Relaxed point defects in Mg2GeO4 (Pnma)

Each is one defect in a periodic cell, named by the atoms that it adds and removes. Nearby atoms may have rearranged, and its site needn't be the most stable one. Unless it was free, the lattice is the bulk crystal's, which may come from another functional.

One O vacancy (Ge16Mg32O63), relaxed in HSE06:
111
Lattice="0 -6.0288 -9.8222 0 6.0288 -9.8222 10.3098 6.0288 0" pbc="T T T"
Mg 0.026 0.031 -19.569
Ge 0.956 1.507 -17.284
Mg 5.158 3.013 -17.18
Ge 9.335 4.52 -16.868
O 6.106 1.507 -16.128
O 0.609 -1.5 -16.046
O 8.62 3.142 -16.041
O 8.617 5.891 -16.023
O 3.464 -0.115 -15.853
O 3.464 3.13 -15.853
O 5.763 4.518 -15.845
Ge 4.174 4.524 -15.041
Mg 2.95 1.507 -14.722
Mg 7.458 4.518 -14.686
Mg 10.261 5.968 -14.705
Ge 6.159 1.507 -14.399
O 9.357 4.499 -13.669
O 4.575 1.507 -13.576
O 6.863 2.887 -13.573
O 6.849 6.161 -13.583
O 1.686 0.147 -13.497
O 1.686 2.868 -13.497
O 9.706 7.536 -13.474
O 4.207 4.518 -13.31
Ge 0.973 1.507 -12.63
Mg 2.316 -1.523 -12.306
Mg 5.174 -0.008 -12.256
Mg 5.174 3.022 -12.256
Mg 2.316 4.537 -12.306
Mg 5.144 6.035 -12.262
Mg 8.014 1.507 -12.208
Mg 7.993 7.536 -12.244
Ge 9.339 4.503 -11.935
O 0.623 -1.508 -11.152
O 6.109 1.507 -11.219
O 0.623 4.522 -11.152
O 6.103 7.536 -11.229
O 8.609 -0.13 -11.104
O 8.609 3.144 -11.104
O 8.632 5.906 -11.143
O 8.632 9.166 -11.143
O 3.455 -2.891 -10.951
O 3.458 -0.135 -10.965
O 3.458 3.149 -10.965
O 3.455 5.906 -10.951
O 0.94 -4.522 -10.856
O 5.763 -1.512 -10.931
O 0.949 1.507 -10.903
O 5.763 4.526 -10.931
Ge 4.17 -1.515 -10.128
Ge 4.17 4.529 -10.128
Mg 2.85 1.507 -9.859
Mg 7.465 -1.502 -9.773
Mg 0.007 -0.003 -9.825
Mg 0.007 3.017 -9.825
Mg 7.465 4.516 -9.773
Mg 2.785 7.536 -9.758
Mg 0.026 -3.046 -9.747
Ge 6.133 1.507 -9.489
Ge 6.125 7.536 -9.498
O 9.362 4.531 -8.773
O 9.362 10.541 -8.773
O 6.842 0.126 -8.662
O 4.539 1.507 -8.694
O 6.842 2.888 -8.662
O 6.851 6.161 -8.672
O 4.548 7.536 -8.679
O 6.851 8.911 -8.672
O 1.675 -3.168 -8.479
O 1.694 0.13 -8.514
O 9.696 1.507 -8.461
O 1.694 2.884 -8.514
O 1.675 6.182 -8.479
O 9.703 7.536 -8.497
O 4.207 -1.51 -8.398
O 4.207 4.524 -8.398
Ge 0.978 1.507 -7.685
Mg 2.295 -1.544 -7.42
Mg 5.148 0 -7.359
Mg 5.148 3.015 -7.359
Mg 2.295 4.559 -7.42
Mg 5.158 6.031 -7.358
Mg 8.019 1.507 -7.337
Mg 8.004 7.536 -7.337
Ge 9.335 4.523 -7.046
O 6.1 1.507 -6.319
O 0.609 -1.515 -6.223
O 8.617 3.152 -6.2
O 8.62 5.902 -6.218
O 3.456 -0.134 -6.047
O 0.943 1.507 -5.954
O 3.456 3.148 -6.047
O 5.763 4.525 -6.023
Ge 4.174 4.519 -5.219
Mg 2.84 1.507 -4.941
Mg 10.261 3.076 -4.883
Mg 7.458 4.525 -4.864
Mg 10.306 6.042 -4.902
Mg 10.306 9.03 -4.902
Ge 6.127 1.507 -4.59
O 4.54 1.507 -3.782
O 6.849 2.882 -3.76
O 9.357 4.544 -3.847
O 6.863 6.156 -3.75
O 1.694 0.133 -3.596
O 1.694 2.882 -3.596
O 9.7 7.536 -3.563
O 4.207 4.525 -3.487
Ge 0.981 1.507 -2.755
Mg 5.144 3.008 -2.44
Ge 9.339 4.54 -2.113
